Relaxed structures: amorphous SiO2/HfO2 with an oxide layer of 75% Ti and 25% Sc

Each slab has the added oxide between SiO2 below and HfO2 above. Learned potentials melted, quenched and relaxed it. DFT then relaxed only its middle, for up to 12 steps.

A slab (Hf24O111Sc2Si24Ti6), relaxed in r2SCAN:
167
Lattice="10.5 0 0 0 10.5 0 0 0 29" pbc="T T F"
O 4.976 3.59 5.357
O 7.311 4.863 5.409
O 5.118 6.359 5.417
O 6.064 8.851 5.469
O 5.819 0.955 5.558
O 8.28 0.032 5.69
O 0.345 1.408 5.736
O 8.697 2.614 5.663
O 3.318 1.573 5.835
Si 5.746 4.946 5.873
Si 4.845 2.131 6.109
Si 5.002 7.804 6.147
O 3.46 8.271 6.072
Si 6.719 10.214 6.094
Si 9.296 1.217 6.239
Si 8.514 4.124 6.221
O 9.864 5.05 6.166
Si 1.825 1.175 6.413
O 1.703 10.051 6.419
O 1.164 7.209 6.624
Si 2.095 8.552 6.899
Si 0.31 5.913 7.198
O 5.679 4.941 7.506
O 5.481 2.404 7.619
O 1.847 2.175 7.701
O 7.958 3.794 7.717
O 5.318 7.782 7.747
O 6.62 9.999 7.731
O 9.252 0.925 7.869
O 1.253 4.799 7.931
Si 6.4 3.652 8.19
O 9.771 6.56 8.224
O 2.117 8.838 8.497
Si 1.799 3.466 8.68
Si 5.643 9.071 8.68
O 8.858 8.914 8.898
O 4.357 10.012 8.998
Si 9.05 -0.001 9.233
Si 9.219 7.414 9.463
O 0.513 3.11 9.629
O 3.073 3.758 9.613
O 6.526 3.981 9.749
Si 3.091 9.267 9.712
O 7.931 6.532 9.916
O 6.273 8.895 10.141
O 10.263 0.352 10.24
O 5.403 6.263 10.254
Si 6.784 5.474 10.396
O 7.907 0.326 10.492
O 10.313 7.726 10.644
O 3.532 7.985 10.618
O 2.457 10.425 10.634
Si 0.198 3.648 11.097
Si 3.082 3.94 11.25
O 9.962 5.06 11.229
Si 6.686 9.989 11.279
Si 4.349 6.768 11.369
O 3.398 5.467 11.633
O 5.634 0.661 11.697
O 4.07 2.795 11.802
Ti 9.636 0.871 11.941
O 9.575 2.76 11.912
O 1.62 3.643 11.881
O 7.106 5.027 11.91
Si 0.174 8.149 12.161
Si 2.076 10.395 12.201
O 1.629 8.84 12.485
O 7.005 9.076 12.549
O 0.843 0.859 12.581
Si 4.59 1.501 12.605
O 5.078 7.13 12.748
O 9.631 9.312 12.65
Hf 8.75 4.872 12.826
O 3.396 0.429 13.02
O 0.08 6.805 13.081
O 8.315 0.92 13.377
O 5.237 2.121 13.98
O 8.042 6.347 14.066
Hf 6.375 7.92 14.07
O 8.141 3.67 14.351
Ti 9.015 9.854 14.425
Sc 7.188 1.922 14.803
Ti 0.005 6.837 14.931
O 4.778 8.792 14.887
O 7.454 9.453 15.096
O 10.105 0.621 15.279
O 9.855 8.383 15.393
O 3.061 1.439 15.63
O 10.016 5.123 15.609
Ti 4.2 2.756 15.753
O 2.957 4.106 15.779
Hf 7.837 5.186 15.805
O 1.528 6.818 15.877
Hf 3.935 10.132 15.94
O 6.255 3.937 16.105
O 6.837 7.025 16.116
O 5.546 1.048 16.223
O 7.994 1.259 16.638
Si 9.628 0.972 16.764
Hf 1.454 4.815 16.854
O 2.489 9.369 17.182
O 10.115 2.371 17.468
O 4.947 9.612 17.639
O 9.973 10.097 17.625
O 4.532 2.788 17.685
O 10.393 6.289 17.817
Hf 6.309 7.99 17.816
Hf 1.283 7.899 17.862
Ti 6.257 0.993 17.963
O 8.032 5.021 17.971
O 2.455 6.189 17.954
O 5.34 6.215 17.999
Sc 6.002 4.226 18.106
O 1.918 3.738 18.477
O 7.211 10.011 18.494
O 7.118 2.533 18.773
O 7.933 7.637 18.905
Ti 9.171 6.157 19.085
O 2.407 0.885 19.243
Hf 9.082 2.782 19.15
Hf 3.562 9.805 19.21
Hf 3.297 2.628 19.265
Hf 3.855 6.388 19.312
Hf 9.009 9.59 19.266
O 2.479 8.094 19.471
O 5.011 0.936 19.598
O 10.31 8.036 19.618
O 4.639 4.457 19.738
O 5.038 8.061 19.705
O 9.705 0.997 19.793
O 9.922 4.51 19.764
O 3.682 2.748 21.371
O 8.933 2.744 21.37
O 3.684 6.241 21.366
O 8.932 6.246 21.366
O 3.682 9.758 21.363
O 8.93 9.756 21.362
O 0.957 2.746 21.569
O 6.208 2.743 21.56
O 0.954 6.243 21.563
O 6.206 6.239 21.566
O 0.955 9.748 21.559
O 6.204 9.743 21.563
Hf 10.342 7.996 21.85
Hf 5.089 0.993 21.852
Hf 10.339 0.996 21.854
Hf 5.089 4.49 21.857
Hf 10.341 4.493 21.857
Hf 5.095 7.991 21.853
Hf 2.427 6.243 22.948
Hf 2.426 9.748 22.947
Hf 7.677 9.745 22.948
Hf 2.425 2.745 22.957
Hf 7.672 2.741 22.952
Hf 7.677 6.24 22.951
O 3.715 0.996 23.325
O 8.964 0.993 23.327
O 3.717 4.495 23.329
O 8.964 4.495 23.326
O 3.719 7.997 23.318
O 8.969 7.997 23.319
O 1.273 0.993 23.381
O 6.522 0.993 23.377
O 1.276 4.497 23.383
O 6.525 4.489 23.382
O 1.28 7.996 23.371
O 6.53 7.991 23.378

A slab (Hf24O111Sc2Si24Ti6), relaxed in r2SCAN:
167
Lattice="10.5 0 0 0 10.5 0 0 0 30" pbc="T T F"
O 4.485 0.013 5.325
O 4.401 7.62 5.388
O 4.502 2.638 5.872
Si 3.951 9.093 5.924
O 2.312 8.982 5.965
O 3.802 5.15 6.067
Si 5.057 1.201 6.322
O 6.688 1.162 6.487
O 2.048 3.235 6.699
Si 3.596 3.694 6.716
Si 4.222 6.594 6.668
O 0.42 6.954 7.102
Si 1.615 8.083 7.175
O 10.227 4.294 7.325
O 8.996 0.065 7.374
O 5.656 6.439 7.411
O 4.698 9.013 7.388
O 8.428 6.353 7.601
O 2.917 7.122 7.583
Si 7.608 0.792 7.803
O 4.47 0.941 7.839
Si 0.862 3.185 7.8
Si 9.959 5.845 7.841
O 0.477 1.61 7.983
O 0.916 9.347 7.975
Si 10.395 0.1 8.236
O 4.059 3.789 8.263
Si 6.963 6.134 8.303
Si 5.059 10.08 8.536
O 6.933 4.547 8.594
O 8.03 2.126 8.675
O 6.671 10.283 8.702
O 1.39 3.783 9.226
O 10.171 5.803 9.434
Si 7.287 3.28 9.551
O 9.836 10.38 9.742
Si 4.479 3.885 9.826
O 6.906 6.836 9.79
O 4.655 9.775 10.004
O 5.77 2.841 10.115
Si 0.804 4.941 10.211
O 4.922 5.356 10.362
O 2.001 5.932 10.541
O 3.298 3.462 10.835
O 8.202 3.669 10.817
Si 6.064 6.274 11.081
O 2.822 8.552 11.16
Si 10.038 0.291 11.27
Si 3.883 9.668 11.372
O 1.104 0.227 11.541
O 9.733 1.835 11.517
O 3.444 0.772 11.643
O 0.126 4.33 11.561
Si 9.385 3.329 11.901
Ti 2.365 6.987 11.982
O 5.449 7.447 11.988
O 7.183 0.882 12.1
O 6.867 5.363 12.188
O 9.246 9.892 12.352
Hf 5.352 1.413 12.487
Si 3.16 3.628 12.456
Si 2.07 0.901 12.622
O 0.909 7.599 12.638
O 4.854 9.749 12.663
O 2.04 2.495 12.884
O 4.616 3.197 12.989
O 2.743 5.115 12.99
Si 7.974 10.456 13.205
O 9.164 3.432 13.53
Si 7.306 5.552 13.729
O 3.361 7.515 13.705
Ti 5.52 8.265 13.711
O 7.108 9.153 13.726
O 8.858 5.964 13.857
O 2.119 10.411 13.865
O 5.693 1.083 14.299
Sc 1.373 8.623 14.307
O 6.239 6.626 14.425
O 8.405 0.889 14.461
Ti 10.187 4.897 14.688
Ti 2.697 6.09 14.762
O 0.907 6.278 14.848
O 7.042 4.403 14.919
O 1.134 3.615 15.218
O 10.211 8.898 15.283
Hf 8.119 2.575 15.422
O 3.373 1.641 15.677
O 3.562 4.819 15.691
O 4.875 9.002 15.696
Hf 4.965 0.578 16.018
Ti 2.571 3.159 16.182
O 8.058 7.313 16.177
O 2.667 7.534 16.172
O 9.438 4.573 16.27
Si 9.227 8.391 16.398
O 6.485 1.981 16.503
Hf 6.759 5.926 16.507
O 9.374 2.162 16.92
O 4.94 6.636 16.952
Si 4.077 8.227 17.064
O 8.453 9.571 17.258
O 3.023 9.571 17.48
O 4.117 3.618 17.631
O 1.713 5.003 17.578
O 1.69 2.345 17.686
Ti 3.455 5.384 17.708
O 10.056 7.68 17.663
O 7.031 4.322 17.766
Hf 0.093 3.713 18.027
O 4.68 0.935 18.081
O 0.722 10.277 18.127
Hf 1.39 8.334 18.19
O 5.28 8.742 18.317
Hf 9.21 0.676 18.355
Hf 5.799 2.717 18.351
O 3.279 7.321 18.494
Hf 2.563 0.759 18.625
O 7.015 6.637 18.607
O 7.147 1.002 18.903
Sc 8.342 8.226 18.971
O 9.846 2.287 19.405
O 9.598 4.986 19.365
O 4.177 5.256 19.563
Hf 7.656 5.063 19.664
Hf 5.087 7.122 19.707
Hf 5.776 10.251 19.677
O 1.413 3.804 19.916
O 9.187 9.833 19.871
O 6.738 3.382 20.052
O 1.06 8.129 20.079
O 4.322 2.513 20.184
O 1.585 0.886 20.346
O 6.705 8.526 20.393
O 3.899 10.381 20.367
O 9.088 7.252 20.563
Hf 3.052 4.139 20.99
Hf 0.388 2.417 21.151
O 6.514 6.044 21.287
O 4.112 7.58 21.282
Hf 0.035 5.965 21.439
Hf 10.404 9.33 21.475
O 6.551 0.338 21.645
Hf 5.695 2.514 21.68
O 2.006 5.708 21.79
Hf 2.909 0.617 22.024
O 10.099 4.042 22.071
Hf 7.772 7.661 22.106
O 10.058 0.874 22.167
O 2.157 2.546 22.197
O 4.791 4.169 22.299
O 1.624 9.672 22.328
O 7.579 2.749 22.362
O 0.537 7.583 22.576
Hf 2.629 7.741 22.58
O 8.714 9.34 22.723
O 4.626 1.36 22.848
O 8.835 6.082 22.812
Hf 8.347 0.998 23.283
Hf 5.433 5.883 23.322
O 3.746 9.474 23.28
Hf 5.665 9.925 23.262
O 6.231 7.953 23.432
Hf 8.472 4.125 23.497
O 3.679 6.614 23.824
O 6.817 4.884 24.296
O 9.07 2.47 24.401
O 6.905 0.306 24.452

A slab (Hf24O111Sc2Si24Ti6), relaxed in r2SCAN:
167
Lattice="10.5 0 0 0 10.5 0 0 0 29" pbc="T T F"
O 0.985 2.749 5.259
O 1.237 5.369 5.386
O 4.037 5.784 5.457
O 2.121 0.061 5.633
O 10.129 0.573 5.634
O 2.299 7.861 5.611
O 9.185 4.072 5.842
O 6.572 4.59 5.945
Si 2.515 6.272 5.934
O 8.583 8.67 5.938
Si 1.067 1.28 5.968
O 7.373 2.01 6.021
Si 0.334 4.105 5.956
O 6.233 7.219 6.005
Si 5.492 5.781 6.271
Si 7.741 3.559 6.473
Si 1.964 9.177 6.508
Si 9.562 9.841 6.547
O 6.373 9.893 6.478
Si 7.108 8.425 6.637
Si 7.122 0.737 7.036
O 0.416 9.106 7.058
O 1.441 1.63 7.537
O 8.574 0.166 7.563
O 0.587 4.054 7.557
O 2.531 6.176 7.552
O 5.068 5.57 7.831
O 2.905 9.26 7.834
O 7.752 3.458 8.128
O 3.155 3.699 8.102
O 7.347 8.009 8.197
O 6.284 1.317 8.293
Si 1.657 3.068 8.274
Si 3.575 5.255 8.386
Si 7.111 2.425 9.208
Si 2.7 9.555 9.402
O 1.117 9.778 9.63
Si 7.901 8.273 9.703
O 1.159 2.869 9.774
O 9.533 8.21 9.813
O 3.424 0.436 9.876
O 8.348 1.66 9.909
O 3.384 5.612 9.912
O 7.423 9.722 10.291
O 6.245 3.124 10.402
O 3.156 8.376 10.445
O 7.355 7.146 10.714
Si 0.091 9.107 10.662
Si 8.299 0.422 10.948
O 9.755 10.322 11.323
Si 1.176 2.931 11.379
Si 3.106 5.138 11.399
Si 3.404 0.815 11.461
O 1.701 4.433 11.716
O 4.812 1.489 11.833
Si 5.392 2.981 11.788
O 4.282 4.144 11.82
O 0.968 8.384 11.835
O 2.251 1.852 11.877
Si 2.612 8.465 12.038
O 10.275 2.655 12.101
O 3.017 6.547 12.246
O 7.796 1.058 12.348
Si 7.551 6.914 12.309
O 3.153 9.999 12.335
O 6.895 5.437 12.515
O 9.069 6.898 12.862
O 6.672 8.024 13.145
Ti 9.009 2.091 13.285
O 6.088 3.127 13.277
Si 6.952 4.436 13.763
O 2.743 8.213 13.773
Si 2.682 6.565 13.932
O 8.439 3.76 14.006
O 1.158 6.173 14.189
Ti 10.07 7.1 14.469
O 9.109 8.957 14.453
O 9.508 1.174 14.646
O 3.872 5.814 14.628
Ti 7.302 9.057 14.554
O 6.911 0.227 14.952
O 6.607 5.119 15.153
O 1.273 0.227 15.357
O 4.251 0.266 15.458
O 9.219 5.977 15.479
Sc 2.823 9.507 15.54
Ti 10.18 10.153 15.609
Hf 5.622 1.562 15.774
Sc 5.319 6.558 15.779
O 0.453 8.269 15.922
Ti 8.728 4.223 16.02
O 6.901 8.014 16.02
O 7.326 2.828 16.343
O 4.176 2.937 16.335
O 3.911 7.931 16.286
O 10.33 3.547 16.422
O 9.671 10.042 17.424
O 8.25 4.748 17.738
O 5.674 1.388 17.823
O 2.26 9.417 17.775
O 2.154 1.577 17.892
O 5.607 6.607 17.871
Ti 3.781 2.713 18.018
O 1.967 6.888 18.041
Hf 0.402 8.265 18
Hf 0.564 2.857 18.149
O 9.094 7.292 18.082
Hf 7.19 8.086 18.065
O 5.486 9.197 18.108
O 9.128 2.066 18.329
Hf 3.773 8.067 18.274
Hf 7.229 2.944 18.404
O 2.469 4.003 18.473
O 5.25 3.813 18.681
O 0.126 4.451 19.313
O 7.577 9.655 19.301
Hf 9.219 0.361 19.399
Hf 9.005 5.691 19.441
Hf 2.158 0.227 19.456
Hf 5.578 0.172 19.493
Hf 1.871 5.608 19.519
Hf 5.714 5.489 19.575
O 0.377 9.596 19.6
O 3.78 9.495 19.841
O 0.496 1.635 19.936
O 3.898 1.576 19.852
O 7.417 4.373 19.944
O 3.832 6.547 19.884
O 7.24 6.939 19.884
O 7.221 1.561 19.97
O 0.279 6.88 19.976
O 2.075 0.443 21.608
O 5.584 0.446 21.606
O 9.085 0.446 21.601
O 2.073 5.695 21.61
O 5.582 5.7 21.606
O 9.079 5.699 21.612
O 2.077 2.967 21.808
O 5.58 2.971 21.798
O 9.078 2.973 21.799
O 2.087 8.22 21.805
O 5.587 8.223 21.796
O 9.09 8.221 21.804
Hf 0.326 1.853 22.091
Hf 3.83 1.855 22.093
Hf 7.332 1.855 22.087
Hf 0.336 7.104 22.098
Hf 3.836 7.106 22.091
Hf 7.336 7.106 22.092
Hf 2.078 4.438 23.193
Hf 5.581 4.44 23.187
Hf 9.079 4.439 23.193
Hf 2.088 9.689 23.193
Hf 5.589 9.688 23.188
Hf 9.089 9.691 23.189
O 0.331 0.478 23.562
O 3.833 0.48 23.561
O 7.34 0.48 23.557
O 0.324 3.287 23.62
O 3.832 3.291 23.618
O 7.328 3.289 23.616
O 0.33 5.728 23.57
O 3.829 5.73 23.559
O 7.327 5.732 23.565
O 0.341 8.536 23.625
O 3.843 8.539 23.62
O 7.336 8.539 23.618

A slab (Hf24O111Sc2Si24Ti6), relaxed in r2SCAN:
167
Lattice="10.5 0 0 0 10.5 0 0 0 29" pbc="T T F"
O 3.092 10.142 5.332
O 5.09 1.649 5.35
O 2.459 2.173 5.365
O 7.808 2.2 5.615
O 2.63 7.328 5.639
Si 3.602 1.123 5.835
O 10.441 2.784 5.93
O 6.095 4.151 5.876
O 2.141 4.635 6.023
O 9.418 0.23 6.093
Si 6.279 2.517 6.067
O 0.182 6.115 6.085
Si 3.26 8.761 6.183
Si 1.507 3.139 6.262
Si 9.194 1.832 6.391
Si 1.749 6.162 6.415
O 4.846 8.746 6.406
O 8.343 5.433 6.522
O 9.32 8.074 6.65
O 6.265 6.781 6.822
Si 6.777 5.261 6.867
O 7.219 9.412 6.945
Si 9.443 6.507 7.021
Si 8.832 9.543 7.046
Si 6.088 8.315 7.312
O 3.617 1.126 7.466
O 6.202 2.205 7.665
O 2.619 8.9 7.66
O 1.699 2.822 7.857
O 8.988 1.961 8.016
O 1.749 6.509 8.023
O 6.53 4.688 8.367
Si 3.077 2.262 8.493
O 9.324 9.931 8.544
O 4.138 3.494 8.593
Si 5.746 3.326 8.744
O 9.465 6.393 8.653
Si 2.61 7.685 8.735
O 5.972 8.357 8.945
O 3.969 6.852 9.049
Si 9.321 0.917 9.241
O 2.788 1.674 9.946
Si 5.061 7.573 10.022
O 1.801 8.299 9.978
O 0.192 1.186 10.066
O 6.155 2.715 10.164
Si 9.212 6.792 10.177
O 8.426 8.224 10.177
O 8.114 0.866 10.45
Si 1.596 1.159 10.924
O 4.285 8.64 10.877
O 5.813 6.572 11.039
O 0.073 6.865 11.028
O 8.248 5.842 11.068
Si 6.736 1.626 11.19
Si 0.926 8.229 11.33
Ti 8.45 9.425 11.547
O 5.797 0.419 11.632
O 2.144 10.297 11.567
O 10.237 9.323 11.655
Si 7.137 6.614 11.976
Sc 4.062 9.985 12.14
O 1.578 2.168 12.216
O 7.047 2.564 12.475
O 7.509 8.129 12.509
O 1.688 7.948 12.728
O 8.319 0.027 13.169
O 2.975 5.715 13.339
O 7.009 5.803 13.348
Si 2.838 7.302 13.608
O 4.133 8.313 13.595
Si 2.118 1.806 13.702
O 3.552 0.916 13.803
Si 7.087 2.866 14.047
O 8.581 3.441 14.294
O 2.576 3.167 14.43
O 0.98 1.097 14.579
Ti 7.452 10.251 14.643
O 6.598 1.465 14.837
O 6.103 3.969 14.754
Ti 2.42 4.868 14.907
Si 6.665 5.51 14.883
O 5.825 9.497 15.098
O 0.574 4.869 15.274
O 2.738 7.272 15.259
Ti 4.613 0.699 15.366
O 5.608 6.597 15.441
Ti 4.513 8.067 15.54
Ti 9.486 4.166 15.717
O 7.991 5.55 15.892
O 8.63 9.899 15.972
Hf 10.477 0.442 16.124
O 3.667 9.783 16.133
O 9.421 2.371 16.377
O 3.41 4.898 16.428
O 0.911 9.321 16.471
O 4.128 1.803 16.576
O 4.008 7.664 17.551
O 1.55 0.883 17.726
O 9.422 4.408 17.707
Hf 2.454 9.248 17.702
O 6.891 0.738 17.904
O 6.904 4.066 17.927
O 6.748 7.749 17.858
O 9.242 7.662 17.872
O 9.429 0.561 18.008
Sc 2.761 2.49 17.991
O 1.656 4.152 18.007
Hf 2.793 5.921 18.032
O 1.509 7.447 17.978
Hf 8.246 2.406 18.096
Hf 8.085 5.983 18.113
Hf 8.176 9.39 18.196
O 4.33 9.683 19.047
O 4.425 2.494 19.175
O 4.386 5.765 19.249
Hf 5.374 7.79 19.232
Hf 5.566 0.729 19.405
Hf 0.252 4.227 19.424
Hf 0.125 7.633 19.434
Hf 0.343 0.694 19.46
Hf 5.65 4.137 19.452
O 9.607 2.5 19.551
O 9.524 5.903 19.66
O 9.537 9.376 19.728
O 1.601 9.465 19.704
O 6.852 5.946 19.81
O 6.796 9.424 19.837
O 1.639 2.362 19.878
O 6.909 2.417 19.916
O 1.615 5.88 19.898
O 0.473 0.676 21.511
O 5.723 0.671 21.523
O 0.468 4.172 21.511
O 5.718 4.166 21.525
O 0.47 7.674 21.513
O 5.72 7.662 21.524
O 3.002 0.671 21.707
O 8.251 0.669 21.716
O 2.998 4.175 21.709
O 8.245 4.166 21.724
O 3 7.674 21.709
O 8.248 7.668 21.72
Hf 1.885 2.422 21.99
Hf 7.134 2.417 22.011
Hf 1.884 5.923 21.993
Hf 7.134 5.918 22.011
Hf 1.885 9.423 21.993
Hf 7.137 9.418 22.007
Hf 4.468 0.669 23.104
Hf 9.726 0.67 23.102
Hf 4.467 4.171 23.105
Hf 9.726 4.168 23.103
Hf 4.467 7.67 23.105
Hf 9.724 7.67 23.103
O 0.521 2.423 23.468
O 3.321 2.422 23.52
O 5.764 2.417 23.483
O 8.579 2.416 23.536
O 0.52 5.921 23.469
O 3.321 5.924 23.524
O 5.765 5.915 23.484
O 8.58 5.921 23.533
O 0.519 9.425 23.468
O 3.321 9.421 23.527
O 5.763 9.419 23.474
O 8.578 9.421 23.533

A slab (Hf24O111Sc2Si24Ti6), relaxed in r2SCAN:
167
Lattice="10.5 0 0 0 10.5 0 0 0 29" pbc="T T F"
O 4.387 8.602 5.303
O 2.157 7.042 5.443
O 7.006 9.18 5.468
O 1.742 9.541 5.521
O 4.971 0.527 5.713
O 9.665 8.575 5.73
Si 2.89 8.423 5.878
Si 5.517 9.542 6.019
O 10.315 5.756 6.122
O 5.868 2.868 6.157
O 2.182 4.626 6.182
O 7.888 6.806 6.226
O 10.125 0.453 6.25
O 8.047 4.34 6.327
Si 8.16 8.385 6.301
Si 0.329 9.527 6.34
Si 1.388 6 6.42
O 3.144 2.26 6.466
Si 4.702 1.822 6.624
O 0.4 2.81 6.641
Si 8.85 5.644 6.791
Si 1.938 3.24 6.945
Si 7.188 3.207 7.049
Si 9.874 1.693 7.222
O 8.286 2.009 7.205
O 3.113 8.473 7.495
O 5.635 9.435 7.633
O 8.072 8.752 7.896
O 0.643 9.047 7.878
O 1.496 6.551 7.951
O 4.987 1.571 8.217
O 8.966 5.626 8.415
Si 1.843 8.073 8.419
O 1.97 3.516 8.53
O 6.578 3.609 8.519
O 10.328 1.296 8.707
Si 6.776 9.222 8.76
Si 6.283 1.812 9.15
O 7.002 0.351 9.2
Si 8.366 5.561 9.915
O 2.243 8.35 9.923
O 6.74 5.637 10.034
Si 1.788 3.714 10.129
O 6.62 8.439 10.143
Si 10.492 1.198 10.322
O 6.334 2.445 10.6
O 0.995 5.085 10.633
O 1.007 2.413 10.717
O 3.286 3.822 10.681
Si 6.68 4.08 10.73
O 8.363 4.109 10.728
O 0.604 10.225 10.726
O 9.316 6.582 10.762
O 9.08 1.364 11.086
Si 1.575 9.035 11.231
Si 0.197 6.2 11.491
Si 6.727 8.836 11.751
O 5.563 4.314 11.889
O 0.96 7.619 11.888
O 8.096 9.658 12.017
Si 4.111 3.576 12.061
O 5.428 9.748 12.062
O 4.206 1.959 12.243
O 2.604 9.525 12.338
Si 8.586 0.642 12.478
O 6.777 7.494 12.648
Ti 4.041 0.215 12.742
O 10.493 5.744 13.056
O 3.337 4.32 13.262
O 9.957 0.698 13.371
O 7.468 1.28 13.457
O 7.94 5.261 13.546
O 2.083 1.517 13.846
Si 6.901 6.515 13.936
Si 9.417 5.008 14.092
Sc 1.224 7.319 14.188
O 5.476 5.86 14.253
O 10.158 8.318 14.274
O 10.186 3.608 14.398
O 4.291 0.214 14.476
Ti 0.449 1.637 14.568
Hf 4.026 4.881 15.038
Ti 7.624 0.923 15.332
Ti 3.358 1.61 15.286
O 2.035 5.623 15.295
O 7.471 7.216 15.265
O 4.521 3.016 15.469
O 9.602 5.699 15.592
O 8.432 9.843 15.652
O 0.678 0.27 15.752
Ti 10.174 9.266 15.804
O 1.669 2.733 16.016
O 1.509 8.093 16
O 8.92 1.948 16.05
Hf 0.64 4.466 16.215
O 6.241 1.059 16.458
O 4.07 6.287 16.599
O 3.377 1.032 17.011
Hf 8.176 7.004 17.099
Ti 2.43 6.994 17.191
O 6.639 5.756 17.547
O 9.778 8.461 17.536
O 0.961 5.743 17.794
O 3.556 8.503 17.753
Hf 5.196 2.005 17.903
O 3.563 3.421 17.913
O 10.48 3.4 17.863
O 6.815 8.301 17.888
O 7.005 3.021 18.004
Sc 8.891 2.021 18.075
Hf 1.83 2.061 18.13
Hf 5.125 7.073 18.245
O 0.232 0.826 18.417
O 8.81 5.763 18.783
O 3.127 6.362 18.926
O 5.331 0.36 19.041
O 8.38 0.366 19.049
Hf 7.044 4.548 19.268
Hf 10.235 9.567 19.276
Hf 10.396 4.704 19.41
Hf 6.933 9.616 19.432
Hf 3.459 9.704 19.396
O 2.704 0.988 19.469
Hf 3.643 4.553 19.529
O 5.396 5.706 19.7
O 1.711 3.57 19.816
O 1.589 8.804 19.792
O 5.262 3.199 19.864
O 8.823 3.393 19.876
O 5.146 8.447 19.919
O 8.654 8.489 19.982
O 6.961 4.475 21.55
O 10.459 4.477 21.549
O 3.466 9.723 21.546
O 6.961 9.727 21.548
O 10.467 9.729 21.545
O 3.459 4.478 21.55
O 3.462 1.95 21.736
O 6.958 1.949 21.741
O 10.46 1.952 21.743
O 3.46 7.198 21.746
O 6.964 7.197 21.738
O 10.456 7.201 21.744
Hf 1.711 3.067 22.029
Hf 5.209 3.069 22.031
Hf 8.709 3.067 22.031
Hf 1.709 8.315 22.029
Hf 5.213 8.315 22.03
Hf 8.71 8.317 22.029
Hf 3.463 0.479 23.127
Hf 6.959 0.481 23.132
Hf 10.462 0.479 23.129
Hf 3.457 5.729 23.136
Hf 6.96 5.731 23.133
Hf 10.455 5.729 23.134
O 1.708 4.433 23.505
O 5.207 4.437 23.506
O 8.708 4.437 23.505
O 1.715 9.684 23.5
O 5.214 9.686 23.502
O 8.714 9.69 23.497
O 1.714 1.625 23.552
O 5.208 1.63 23.559
O 8.708 1.63 23.558
O 1.704 6.876 23.558
O 5.213 6.878 23.557
O 8.706 6.881 23.564
